Relaxed structures: Cmce LaOS(201) on Fm-3m AgCl(110)

2 cells of LaOS(201) on 5 of AgCl(110), with [11-2] along [1-11]; the film is strained by +4.1% and −2.1% in the plane and −1.0% along its normal. The learned potential PET-MAD placed the film on the substrate, for up to three pairs of terminations. DFT then relaxed up to 6 Å on each side of the interface, with the rest of the substrate held and the rest of the film rigid, and the same atoms of each slab alone.

The interface (60 Ag, 60 Cl, 36 La, 36 O and 36 S atoms), relaxed in r2SCAN+rVV10:
228
Lattice="-7.7811 5.5021 0 -3.8906 -11.0042 0 0 0 56" pbc="T T F"
Cl -9.718 -5.481 6.771
Cl -5.828 -5.481 6.771
Cl -1.937 -5.481 6.771
Cl -5.828 0.021 6.771
Cl -1.937 0.021 6.771
Ag -5.841 -8.237 7.093
Ag -9.731 -2.735 7.093
Ag -5.841 -2.735 7.093
Ag -1.95 -2.735 7.093
Ag -5.841 2.767 7.093
Ag -11.662 -5.486 8.661
Ag -7.771 -5.486 8.661
Ag -3.881 -5.486 8.661
Ag -7.771 0.017 8.661
Ag -3.881 0.016 8.661
Cl -7.785 -8.235 8.892
Cl -3.894 -8.235 8.892
Cl -7.785 -2.733 8.892
Cl -3.894 -2.733 8.892
Cl -7.785 2.769 8.892
Cl -9.718 -5.496 10.745
Cl -5.828 -5.496 10.745
Cl -9.718 0.006 10.745
Cl -5.828 0.006 10.745
Cl -1.937 0.006 10.745
Ag -5.841 -8.254 10.835
Ag -9.731 -2.752 10.835
Ag -5.841 -2.752 10.835
Ag -1.95 -2.752 10.835
Ag -5.841 2.75 10.835
Cl -3.891 -8.253 12.735
Ag -7.781 -5.502 12.735
Ag -3.891 -5.502 12.735
Cl -7.781 -2.751 12.735
Cl -3.891 -2.751 12.735
Ag -7.781 0 12.735
Ag -3.891 0 12.735
Ag 0 0 12.735
Cl -7.781 2.751 12.735
Cl -3.891 2.751 12.735
Ag -5.836 -8.253 14.68
Cl -9.726 -5.502 14.68
Cl -5.836 -5.502 14.68
Cl -1.945 -5.502 14.68
Ag -9.726 -2.751 14.68
Ag -5.836 -2.751 14.68
Ag -1.945 -2.751 14.68
Cl -5.836 0 14.68
Cl -1.945 0 14.68
Ag -5.836 2.751 14.68
Cl -3.891 -8.253 16.625
Ag -7.781 -5.502 16.625
Ag -3.891 -5.502 16.625
Cl -7.781 -2.751 16.625
Cl -3.891 -2.751 16.625
Ag -7.781 0 16.625
Ag -3.891 0 16.625
Ag 0 0 16.625
Cl -7.781 2.751 16.625
Cl -3.891 2.751 16.625
Ag -5.836 -8.253 18.57
Cl -9.726 -5.502 18.57
Cl -5.836 -5.502 18.57
Cl -1.945 -5.502 18.57
Ag -9.726 -2.751 18.57
Ag -5.836 -2.751 18.57
Ag -1.945 -2.751 18.57
Cl -5.836 0 18.57
Cl -1.945 0 18.57
Ag -5.836 2.751 18.57
Cl -3.891 -8.253 20.516
Ag -7.781 -5.502 20.516
Ag -3.891 -5.502 20.516
Cl -7.781 -2.751 20.516
Cl -3.891 -2.751 20.516
Ag -7.781 0 20.516
Ag -3.891 0 20.516
Ag 0 0 20.516
Cl -7.781 2.751 20.516
Cl -3.891 2.751 20.516
Ag -5.836 -8.253 22.461
Cl -9.726 -5.502 22.461
Cl -5.836 -5.502 22.461
Cl -1.945 -5.502 22.461
Ag -9.726 -2.751 22.461
Ag -5.836 -2.751 22.461
Ag -1.945 -2.751 22.461
Cl -5.836 0 22.461
Cl -1.945 0 22.461
Ag -5.836 2.751 22.461
Cl -7.799 -8.047 24.344
Ag -4.127 0.062 24.336
Cl -7.837 2.421 24.32
Ag -7.721 5.199 24.32
Cl -3.884 -8.039 24.395
Ag -7.627 -5.286 24.406
Cl -7.573 -2.539 24.481
Ag -3.839 -5.489 24.643
Cl -3.857 -2.875 24.614
Ag -8.243 -0.053 24.824
Cl -2.002 0.35 25.793
Cl -9.679 -5.286 26.088
Ag -2.059 -3.609 26.323
Ag -5.773 -2.509 26.448
Ag -5.401 3.029 26.488
Ag -6.29 -8.064 26.643
Cl -5.884 -5.397 26.611
Cl -5.388 0.291 26.754
Ag -3.568 -8.841 26.886
Cl -9.623 -1.221 26.978
Cl -7.743 3.139 27.577
Ag -8.445 -3.527 27.65
Ag -2.276 -1.109 27.735
Ag -7.902 0.463 27.823
Cl -3.271 -4 28.656
Cl -7.868 -7.593 28.808
Cl -4.943 -9.62 28.86
Cl -6.386 -2.162 28.931
La -5.928 -5.081 29.809
S -9.054 -4.792 29.788
O -2.814 -1.133 29.796
Ag -10.02 -0.908 29.845
Ag -7.359 4.75 29.752
O -4.534 -6.703 29.924
La -4.177 0.554 29.869
S -7.14 0.731 30.18
S -9.446 -3.152 31.049
S -7.591 2.533 31.126
La -5.101 -8.19 31.437
La -3.154 -2.657 31.379
O -5.41 -3.619 31.64
O -3.554 1.922 31.661
O -6.553 -6.306 31.797
O -4.609 -0.809 31.815
La -8.761 -7.034 32.023
La -6.821 -1.601 32.026
S -11.53 -5.374 32.333
S -9.602 0.058 32.285
S -3.304 -6.514 33.323
S -1.368 -0.973 33.307
La -6.076 -4.859 33.607
La -4.168 0.652 33.626
O -8.387 -5.617 33.919
O -7.406 -2.883 33.912
O -6.46 -0.113 33.921
O -5.473 2.644 33.898
La -9.73 -3.672 34.201
La -7.794 1.839 34.187
S -5.237 -8.915 34.444
S -3.277 -3.401 34.419
S -5.692 -7.191 35.544
S -3.747 -1.688 35.544
La -9.023 -6.966 35.791
La -7.077 -1.464 35.791
O -10.383 -5.034 36.082
O -9.391 -2.279 36.088
O -8.437 0.469 36.082
O -7.446 3.223 36.088
La -2.929 -5.798 36.376
La -0.984 -0.295 36.376
S -5.688 -4.159 36.683
S -3.743 1.343 36.683
S -7.244 -5.227 37.671
S -5.298 0.275 37.671
La -10.011 -3.595 37.982
La -8.066 1.907 37.982
O -4.505 -9.862 38.278
O -3.553 -7.114 38.272
O -2.559 -4.36 38.278
O -1.607 -1.612 38.272
La -5.862 -7.928 38.565
La -3.917 -2.426 38.565
S -7.242 -2.197 38.815
S -5.297 3.305 38.815
S -9.6 -5.962 39.906
S -7.655 -0.46 39.906
La -3.205 -5.738 40.154
La -1.259 -0.236 40.154
O -4.564 -3.805 40.445
O -2.619 1.697 40.445
O -5.518 -6.553 40.451
O -3.573 -1.051 40.451
La -6.838 -4.569 40.739
La -4.893 0.933 40.739
S -9.596 -2.931 41.046
S -7.651 2.572 41.046
S -3.371 -9.501 42.034
S -1.426 -3.999 42.034
La -6.138 -7.868 42.345
La -4.193 -2.366 42.345
O -7.461 -5.886 42.635
O -6.468 -3.132 42.641
O -5.516 -0.384 42.635
O -4.522 2.37 42.641
La -9.771 -6.7 42.928
La -7.825 -1.198 42.928
S -3.369 -6.471 43.178
S -1.424 -0.969 43.178
S -3.854 -4.727 44.269
S -1.909 0.775 44.269
La -7.119 -4.517 44.513
La -5.173 0.985 44.513
O -8.546 -2.583 44.73
O -6.6 2.919 44.73
O -9.37 -5.386 44.829
O -7.424 0.116 44.829
La -10.754 -3.398 45.029
La -8.809 2.104 45.029
S -5.841 -7.179 45.485
S -3.896 -1.677 45.485
S -7.375 -8.261 46.466
S -5.429 -2.759 46.466
La -8.116 -1.347 46.677
La -6.171 4.155 46.677
O -11.335 -4.796 46.814
O -9.39 0.706 46.814
O -2.74 -7.454 47.048
O -0.795 -1.952 47.048
La -3.857 -5.3 47.283
La -1.912 0.202 47.283
S -8.084 -4.301 47.703
S -6.139 1.201 47.703
La -10.809 -3.561 48.697
La -8.864 1.941 48.697
O -5.002 -9.893 49.061
O -3.056 -4.391 49.061
S -7.957 -2.894 49.247
S -6.012 2.608 49.247

The strained slab of Cmce LaOS(201) alone (36 La, 36 O and 36 S atoms), relaxed in r2SCAN+rVV10:
108
Lattice="-7.7811 5.5021 0 -3.8906 -11.0042 0 0 0 33.6" pbc="T T F"
S -8.948 -5.324 6.919
S -7.003 0.178 6.919
O -5.065 -6.879 7.084
O -3.12 -1.377 7.084
La -6.122 -5.039 7.364
La -4.178 0.463 7.364
S -8.772 -3.929 8.487
S -6.827 1.573 8.488
La -5.1 -8.133 8.853
La -3.155 -2.63 8.852
O -5.355 -3.521 9.014
O -3.41 1.981 9.014
O -6.502 -6.263 9.318
O -4.557 -0.761 9.318
La -8.771 -6.925 9.461
La -6.826 -1.423 9.461
S -11.474 -5.392 9.631
S -9.529 0.11 9.631
S -3.239 -6.484 10.66
S -1.294 -0.982 10.659
La -6.1 -4.764 11.05
La -4.155 0.738 11.05
O -7.457 -2.817 11.285
O -5.512 2.686 11.285
O -8.366 -5.598 11.435
O -6.421 -0.096 11.435
La -9.752 -3.684 11.617
La -7.807 1.819 11.617
S -5.231 -8.907 11.868
S -3.286 -3.405 11.868
S -5.71 -7.186 12.967
S -3.764 -1.684 12.967
La -9.04 -6.962 13.214
La -7.095 -1.46 13.214
O -10.4 -5.029 13.505
O -9.409 -2.275 13.511
O -8.455 0.473 13.505
O -7.463 3.227 13.511
La -2.947 -5.793 13.799
La -1.002 -0.291 13.799
S -5.705 -4.154 14.106
S -3.76 1.348 14.106
S -7.261 -5.222 15.094
S -5.316 0.28 15.094
La -10.028 -3.59 15.405
La -8.083 1.912 15.405
O -4.522 -9.858 15.702
O -3.57 -7.11 15.695
O -2.577 -4.356 15.702
O -1.625 -1.608 15.695
La -5.88 -7.923 15.988
La -3.935 -2.421 15.988
S -7.26 -2.193 16.238
S -5.314 3.309 16.238
S -9.618 -5.958 17.33
S -7.673 -0.456 17.33
La -3.222 -5.734 17.577
La -1.277 -0.231 17.577
O -5.536 -6.549 17.874
O -4.582 -3.801 17.868
O -3.59 -1.046 17.874
O -2.637 1.701 17.868
La -6.855 -4.565 18.162
La -4.91 0.937 18.162
S -9.614 -2.926 18.469
S -7.668 2.576 18.469
S -3.388 -9.496 19.457
S -1.443 -3.994 19.457
La -6.156 -7.864 19.768
La -4.21 -2.362 19.768
O -7.478 -5.882 20.058
O -6.485 -3.127 20.065
O -5.533 -0.38 20.058
O -4.54 2.375 20.065
La -9.788 -6.695 20.351
La -7.843 -1.193 20.351
S -3.387 -6.467 20.601
S -1.441 -0.965 20.601
S -3.872 -4.723 21.692
S -1.927 0.779 21.692
La -7.136 -4.512 21.936
La -5.191 0.99 21.936
O -8.563 -2.579 22.153
O -6.618 2.923 22.153
O -9.387 -5.382 22.252
O -7.442 0.12 22.252
La -10.772 -3.393 22.452
La -8.826 2.109 22.452
S -5.859 -7.174 22.909
S -3.914 -1.672 22.909
S -7.392 -8.257 23.89
S -5.447 -2.755 23.89
La -8.133 -1.343 24.101
La -6.188 4.159 24.101
O -11.353 -4.791 24.238
O -9.408 0.711 24.238
O -2.758 -7.45 24.472
O -0.813 -1.947 24.472
La -3.875 -5.296 24.706
La -1.929 0.206 24.706
S -8.102 -4.297 25.126
S -6.157 1.205 25.126
La -10.827 -3.556 26.12
La -8.882 1.946 26.12
O -5.019 -9.889 26.485
O -3.074 -4.387 26.485
S -7.975 -2.889 26.67
S -6.029 2.613 26.67
